Relaxed structures: Fm-3m Ir(100) on P63/mmc VP(10-10)

5 cells of Ir(100) on 2 of VP(10-10), with [031] along [0001]; the film is strained by +3.5% and +2.2% in the plane and −2.0% along its normal. The learned potential PET-MAD placed the film on the substrate, for up to three pairs of terminations. DFT then relaxed up to 6 Å on each side of the interface, with the rest of the substrate held and the rest of the film rigid, and the same atoms of each slab alone.

The interface (Ir35P20V20), relaxed in r2SCAN+rVV10:
75
Lattice="0 6.1953 0 -6.2745 0 0 0 0 38.4" pbc="T T F"
P -4.709 1.548 6.581
P -1.572 1.548 6.581
V -3.142 0.105 7.647
V -0.005 0.105 7.647
V -3.141 2.99 7.648
V -0.004 2.99 7.648
P -4.708 4.646 8.328
P -1.571 4.646 8.328
P -3.137 1.548 9.412
P 0 1.548 9.412
V -4.707 3.119 10.245
V -1.57 3.119 10.245
V -4.708 6.171 10.244
V -1.571 6.171 10.244
P -3.138 4.646 11.147
P -0.001 4.646 11.147
P -4.706 1.549 12.04
P -1.569 1.549 12.04
V -3.137 0 12.946
V 0 0 12.946
V -3.137 3.098 12.946
V 0 3.098 12.946
P -4.706 4.646 13.851
P -1.569 4.646 13.851
P -0.003 1.543 14.755
P -3.13 1.551 14.754
V -1.567 0.004 15.671
V -4.71 3.097 15.667
V -1.562 3.087 15.669
V -4.702 6.192 15.669
P -3.139 4.625 16.542
P -6.266 4.658 16.554
P -4.706 1.548 17.413
P -1.553 1.541 17.524
V -3.142 0.004 18.343
V -6.21 0.049 18.372
V -3.173 3.029 18.362
V -6.272 3.094 18.384
P -1.578 4.65 18.955
P -4.679 4.616 19.361
Ir -1.559 1.501 20.2
Ir -4.079 0.314 20.646
Ir -5.277 2.653 20.644
Ir -2.834 3.932 20.746
Ir -0.261 5.218 20.724
Ir -5.98 0.884 22.542
Ir -0.922 3.269 22.53
Ir -2.163 5.878 22.535
Ir -3.379 2.068 22.551
Ir -4.683 4.571 22.578
Ir -4.064 0.233 24.39
Ir -1.54 1.475 24.424
Ir -5.298 2.719 24.392
Ir -2.782 3.965 24.389
Ir -0.299 5.183 24.387
Ir -5.934 0.857 26.269
Ir -3.425 2.096 26.269
Ir -0.915 3.335 26.269
Ir -4.68 4.574 26.269
Ir -2.17 5.813 26.269
Ir -4.051 0.237 28.161
Ir -1.541 1.476 28.161
Ir -5.306 2.715 28.161
Ir -2.796 3.954 28.161
Ir -0.286 5.193 28.161
Ir -5.931 0.855 30.054
Ir -3.422 2.094 30.054
Ir -0.912 3.333 30.054
Ir -4.677 4.572 30.054
Ir -2.167 5.811 30.054
Ir -4.045 0.234 31.817
Ir -1.536 1.473 31.817
Ir -5.3 2.712 31.817
Ir -2.791 3.951 31.817
Ir -0.281 5.191 31.817

The strained slab of Fm-3m Ir(100) alone (Ir35), relaxed in r2SCAN+rVV10:
35
Lattice="0 6.1953 0 -6.2745 0 0 0 0 25.6" pbc="T T F"
Ir -4.044 0.199 7.274
Ir -1.534 1.438 7.274
Ir -5.299 2.677 7.274
Ir -2.789 3.917 7.274
Ir -0.279 5.156 7.274
Ir -5.926 0.819 9.028
Ir -3.416 2.058 9.028
Ir -0.906 3.297 9.028
Ir -4.671 4.536 9.028
Ir -2.161 5.775 9.028
Ir -4.043 0.199 10.925
Ir -1.534 1.438 10.925
Ir -5.298 2.678 10.925
Ir -2.789 3.916 10.925
Ir -0.279 5.155 10.925
Ir -5.927 0.819 12.799
Ir -3.417 2.058 12.799
Ir -0.907 3.297 12.799
Ir -4.672 4.536 12.799
Ir -2.162 5.775 12.799
Ir -4.043 0.199 14.691
Ir -1.534 1.438 14.691
Ir -5.298 2.678 14.691
Ir -2.788 3.917 14.691
Ir -0.279 5.156 14.691
Ir -5.924 0.817 16.584
Ir -3.414 2.056 16.584
Ir -0.904 3.295 16.584
Ir -4.669 4.534 16.584
Ir -2.159 5.774 16.584
Ir -4.037 0.197 18.347
Ir -1.528 1.436 18.347
Ir -5.292 2.675 18.347
Ir -2.783 3.914 18.347
Ir -0.273 5.153 18.347
